Relaxed structures: Cu(001) on ZnF2(110) (rutile structure)

The metal film is strained to fit the substrate, and the learned potential PET-MAD placed it. DFT then relaxed the substrate's upper half and the film's two nearest planes, with the rest of the film rigid.

The substrate's slab alone (48 F and 24 Zn atoms), relaxed in r2SCAN+rVV10:
72
Lattice="-6.6226 6.2368 0 -6.6226 -6.2368 0 0 0 27.4616" pbc="T T F"
F -9.934 -0.003 5.5
F -3.312 -0.003 5.5
F -9.934 3.115 5.5
F -3.312 3.115 5.5
F -7.851 -4.679 6.632
F -5.395 -4.679 6.633
Zn -9.934 -1.562 6.641
F -7.851 -1.561 6.632
F -5.395 -1.56 6.633
Zn -3.312 -1.562 6.641
Zn -9.934 1.556 6.641
F -7.851 1.558 6.632
F -5.395 1.558 6.633
Zn -3.312 1.556 6.641
F -7.851 4.676 6.632
F -5.395 4.676 6.633
Zn -6.623 -3.12 6.827
Zn -6.623 -0.001 6.827
Zn -0.001 -0.001 6.827
Zn -6.623 3.117 6.827
F -9.934 -0.001 8.071
F -3.311 -0.001 8.071
F -9.934 3.117 8.071
F -3.311 3.117 8.071
F -6.623 -3.119 8.789
F -6.623 0 8.789
F -0.001 0 8.789
F -6.623 3.118 8.789
Zn -6.623 -4.678 10.085
Zn -3.311 -3.118 10.085
F -11.24 -1.559 10.085
F -8.628 -1.559 10.085
Zn -6.623 -1.559 10.085
F -4.617 -1.559 10.085
F -2.005 -1.559 10.085
Zn -9.934 0 10.085
Zn -3.311 0 10.085
F -11.24 1.559 10.085
F -8.628 1.559 10.085
Zn -6.623 1.559 10.085
F -4.617 1.559 10.085
F -2.005 1.559 10.085
Zn -3.311 3.118 10.085
Zn -6.623 4.678 10.085
F -6.623 -3.119 11.38
F -6.623 0 11.38
F 0 0 11.38
F -6.623 3.118 11.38
F -3.313 -3.12 12.098
F -9.936 -0.001 12.098
F -3.313 -0.001 12.098
F -3.313 3.117 12.098
Zn -6.625 -3.119 13.34
Zn -6.625 -0.001 13.34
Zn -0.002 -0.001 13.34
Zn -6.625 3.118 13.34
F -7.853 -4.678 13.536
F -5.397 -4.678 13.535
Zn -9.936 -1.561 13.528
F -7.853 -1.56 13.536
F -5.397 -1.56 13.535
Zn -3.314 -1.561 13.528
Zn -9.936 1.557 13.528
F -7.853 1.559 13.536
F -5.397 1.558 13.535
Zn -3.314 1.557 13.528
F -7.853 4.677 13.536
F -5.397 4.677 13.535
F -3.314 -3.121 14.668
F -9.937 -0.002 14.668
F -3.314 -0.002 14.668
F -3.314 3.116 14.668

The strained film alone (52 Cu atoms), relaxed in r2SCAN+rVV10:
52
Lattice="-6.6226 6.2368 0 -6.6226 -6.2368 0 0 0 27.4616" pbc="T T F"
Cu -6.18 -5.612 16.793
Cu -9.237 -3.693 16.793
Cu -6.689 -3.213 16.793
Cu -4.142 -2.733 16.793
Cu -9.746 -1.294 16.793
Cu -7.199 -0.814 16.793
Cu -4.652 -0.334 16.793
Cu -2.105 0.145 16.793
Cu -10.255 1.105 16.793
Cu -7.708 1.585 16.793
Cu -5.161 2.064 16.793
Cu -8.218 3.983 16.793
Cu -5.671 4.463 16.793
Cu -7.708 -4.652 18.53
Cu -5.161 -4.172 18.53
Cu -8.218 -2.253 18.53
Cu -5.67 -1.774 18.53
Cu -3.123 -1.294 18.53
Cu -11.274 -0.334 18.53
Cu -8.727 0.145 18.53
Cu -6.18 0.625 18.53
Cu -3.633 1.105 18.53
Cu -9.236 2.544 18.53
Cu -6.689 3.024 18.53
Cu -4.142 3.504 18.53
Cu -7.199 5.423 18.53
Cu -6.18 -5.611 20.344
Cu -9.237 -3.692 20.344
Cu -6.69 -3.212 20.344
Cu -4.143 -2.732 20.344
Cu -9.746 -1.293 20.344
Cu -7.199 -0.813 20.344
Cu -4.652 -0.334 20.344
Cu -2.105 0.146 20.344
Cu -10.256 1.106 20.344
Cu -7.709 1.585 20.344
Cu -5.161 2.065 20.344
Cu -8.218 3.984 20.344
Cu -5.671 4.464 20.344
Cu -7.709 -4.651 22.124
Cu -5.161 -4.172 22.124
Cu -8.218 -2.253 22.124
Cu -5.671 -1.773 22.124
Cu -3.124 -1.293 22.124
Cu -11.275 -0.334 22.124
Cu -8.727 0.146 22.124
Cu -6.18 0.626 22.124
Cu -3.633 1.106 22.124
Cu -9.237 2.545 22.124
Cu -6.69 3.025 22.124
Cu -4.143 3.504 22.124
Cu -7.199 5.423 22.124
